Relaxed structures from a DFT study of CH3C(CH3)C(CH3)CH3 adsorbed on Ru(0001)

They can include metastable forms and reference structures, such as a clean host or a free molecule. Learned potentials proposed many of the starting structures, and made any amorphous part.

A slab (C6H12Ru64), relaxed in rev-vdW-DF2 with the first 32 atoms held:
82
Lattice="10.8425 0 0 -5.4212 9.3898 0 0 0 22.5" pbc="T T F"
Ru 0 1.565 6
Ru 2.711 1.565 6
Ru 5.421 1.565 6
Ru 8.132 1.565 6
Ru -1.355 3.912 6
Ru 1.355 3.912 6
Ru 4.066 3.912 6
Ru 6.777 3.912 6
Ru -2.711 6.26 6
Ru 0 6.26 6
Ru 2.711 6.26 6
Ru 5.421 6.26 6
Ru -4.066 8.607 6
Ru -1.355 8.607 6
Ru 1.355 8.607 6
Ru 4.066 8.607 6
Ru 1.355 0.783 8.138
Ru 4.066 0.783 8.138
Ru 6.777 0.783 8.138
Ru 9.487 0.783 8.138
Ru 0 3.13 8.138
Ru 2.711 3.13 8.138
Ru 5.421 3.13 8.138
Ru 8.132 3.13 8.138
Ru -1.355 5.477 8.138
Ru 1.355 5.477 8.138
Ru 4.066 5.477 8.138
Ru 6.777 5.477 8.138
Ru -2.711 7.825 8.138
Ru 0 7.825 8.138
Ru 2.711 7.825 8.138
Ru 5.421 7.825 8.138
Ru 0.007 1.557 10.273
Ru 2.726 1.551 10.258
Ru 5.421 1.554 10.258
Ru 8.14 1.558 10.273
Ru -1.349 3.91 10.269
Ru 1.364 3.913 10.275
Ru 4.074 3.898 10.269
Ru 6.782 3.911 10.271
Ru -2.704 6.254 10.278
Ru 0.009 6.253 10.279
Ru 2.717 6.253 10.262
Ru 5.428 6.252 10.262
Ru -4.058 8.605 10.263
Ru -1.352 8.62 10.286
Ru 1.36 8.606 10.265
Ru 4.072 8.599 10.266
Ru 1.34 0.79 12.311
Ru 6.798 0.79 12.31
Ru 9.49 0.775 12.329
Ru -0.005 3.13 12.325
Ru 2.71 3.139 12.328
Ru 5.43 3.142 12.326
Ru 8.145 3.132 12.325
Ru -1.355 5.451 12.331
Ru 1.372 5.465 12.33
Ru 4.068 5.481 12.332
Ru 6.769 5.465 12.329
Ru -2.726 7.793 12.337
Ru 0.015 7.799 12.34
Ru 2.73 7.816 12.322
Ru 5.406 7.813 12.321
Ru 4.07 0.75 12.545
H -0.309 7.774 14.461
H -2.518 7.868 14.537
C 4.805 0.593 14.67
C 3.366 0.657 14.68
H 3.097 2.847 14.808
H 5.245 2.75 14.851
H -3.908 8.926 14.945
H 6.664 1.688 14.991
H 1.611 1.894 15.043
C 0.048 8.667 15.041
H 1.141 8.721 14.954
C -2.824 8.799 15.077
C 5.591 1.77 15.224
C 2.696 1.907 15.229
H -0.192 8.393 16.09
H -2.644 8.561 16.146
H 5.493 1.795 16.33
H 2.846 1.963 16.327

A slab (C6H12Ru64), relaxed in rev-vdW-DF2 with the first 32 atoms held:
82
Lattice="10.8425 0 0 -5.4212 9.3898 0 0 0 22.5" pbc="T T F"
Ru 0 1.565 6
Ru 2.711 1.565 6
Ru 5.421 1.565 6
Ru 8.132 1.565 6
Ru -1.355 3.912 6
Ru 1.355 3.912 6
Ru 4.066 3.912 6
Ru 6.777 3.912 6
Ru -2.711 6.26 6
Ru 0 6.26 6
Ru 2.711 6.26 6
Ru 5.421 6.26 6
Ru -4.066 8.607 6
Ru -1.355 8.607 6
Ru 1.355 8.607 6
Ru 4.066 8.607 6
Ru 1.355 0.783 8.138
Ru 4.066 0.783 8.138
Ru 6.777 0.783 8.138
Ru 9.487 0.783 8.138
Ru 0 3.13 8.138
Ru 2.711 3.13 8.138
Ru 5.421 3.13 8.138
Ru 8.132 3.13 8.138
Ru -1.355 5.477 8.138
Ru 1.355 5.477 8.138
Ru 4.066 5.477 8.138
Ru 6.777 5.477 8.138
Ru -2.711 7.825 8.138
Ru 0 7.825 8.138
Ru 2.711 7.825 8.138
Ru 5.421 7.825 8.138
Ru 0.011 1.552 10.266
Ru 2.717 1.56 10.265
Ru 5.43 1.56 10.27
Ru 8.142 1.564 10.279
Ru -1.349 3.912 10.262
Ru 1.362 3.908 10.264
Ru 4.073 3.909 10.265
Ru 6.788 3.906 10.278
Ru -2.703 6.256 10.274
Ru 0.003 6.255 10.262
Ru 2.728 6.257 10.266
Ru 5.425 6.27 10.272
Ru -4.073 8.599 10.272
Ru -1.344 8.601 10.278
Ru 1.361 8.599 10.279
Ru 4.082 8.598 10.259
Ru 1.375 0.816 12.315
Ru 4.083 0.796 12.324
Ru 6.767 0.788 12.328
Ru 9.482 0.797 12.334
Ru 0.007 3.144 12.322
Ru 2.714 3.128 12.329
Ru 5.418 3.109 12.324
Ru 8.146 3.124 12.327
Ru 4.047 5.443 12.315
Ru 6.78 5.45 12.336
Ru -1.329 5.462 12.328
Ru 1.346 5.464 12.322
Ru -2.685 7.836 12.335
Ru 0.012 7.816 12.327
Ru 2.695 7.822 12.333
Ru 5.447 7.81 12.543
H 7.008 5.431 14.483
H -2.554 7.657 14.488
H 9.363 0.735 14.613
H 2.689 7.947 14.62
C 6.108 7.43 14.667
C 4.864 8.144 14.69
H 0.292 0.793 14.863
H 5.253 5.397 14.88
H 3.528 6.386 14.86
H -3.407 9.191 14.878
C 6.179 5.962 15.032
C -3.431 8.107 15.033
C 10.231 0.214 15.091
C 3.577 7.457 15.093
H 6.482 5.847 16.093
H -3.183 7.908 16.096
H 10.035 0.303 16.18
H 3.406 7.575 16.183

A slab (C6H12Ru64), relaxed in rev-vdW-DF2 with the first 32 atoms held:
82
Lattice="10.8425 0 0 -5.4212 9.3898 0 0 0 22.5" pbc="T T F"
Ru 0 1.565 6
Ru 2.711 1.565 6
Ru 5.421 1.565 6
Ru 8.132 1.565 6
Ru -1.355 3.912 6
Ru 1.355 3.912 6
Ru 4.066 3.912 6
Ru 6.777 3.912 6
Ru -2.711 6.26 6
Ru 0 6.26 6
Ru 2.711 6.26 6
Ru 5.421 6.26 6
Ru -4.066 8.607 6
Ru -1.355 8.607 6
Ru 1.355 8.607 6
Ru 4.066 8.607 6
Ru 1.355 0.783 8.138
Ru 4.066 0.783 8.138
Ru 6.777 0.783 8.138
Ru 9.487 0.783 8.138
Ru 0 3.13 8.138
Ru 2.711 3.13 8.138
Ru 5.421 3.13 8.138
Ru 8.132 3.13 8.138
Ru -1.355 5.477 8.138
Ru 1.355 5.477 8.138
Ru 4.066 5.477 8.138
Ru 6.777 5.477 8.138
Ru -2.711 7.825 8.138
Ru 0 7.825 8.138
Ru 2.711 7.825 8.138
Ru 5.421 7.825 8.138
Ru 2.717 1.55 10.26
Ru 5.431 1.548 10.27
Ru 0.007 1.559 10.272
Ru 8.134 1.558 10.255
Ru -1.355 3.907 10.271
Ru 1.361 3.915 10.277
Ru 4.066 3.915 10.26
Ru 6.787 3.911 10.278
Ru 0.004 6.237 10.274
Ru -2.707 6.257 10.272
Ru 2.717 6.254 10.267
Ru 5.426 6.252 10.263
Ru -4.056 8.604 10.267
Ru -1.357 8.609 10.265
Ru 1.364 8.618 10.262
Ru 4.068 8.607 10.27
Ru 1.339 0.777 12.33
Ru 9.494 0.773 12.329
Ru -0.002 3.129 12.33
Ru 2.684 3.144 12.315
Ru 8.15 3.134 12.325
Ru 5.424 3.15 12.333
Ru -1.372 5.446 12.332
Ru 1.366 5.449 12.326
Ru 4.058 5.502 12.325
Ru 6.789 5.5 12.335
Ru -2.733 7.814 12.328
Ru 0.002 7.8 12.329
Ru 2.748 7.823 12.319
Ru 5.424 7.818 12.334
Ru 6.755 0.74 12.413
Ru 4.082 0.81 12.389
H 5.428 3.198 14.319
H -0.152 7.715 14.286
C 6.031 0.457 14.496
C 4.646 1.078 14.497
H 3.663 3.022 14.753
H 1.594 7.912 14.801
C 4.657 2.554 14.856
C 0.595 8.369 14.854
H 7.255 2.197 15.129
H -2.006 8.729 15.107
H 8.051 0.625 15.302
H 2.617 0.911 15.266
C 3.584 0.394 15.365
C 7.083 1.141 15.38
H 4.981 2.714 15.907
H 0.213 8.207 15.883
H 3.881 0.442 16.434
H 6.761 1.091 16.442
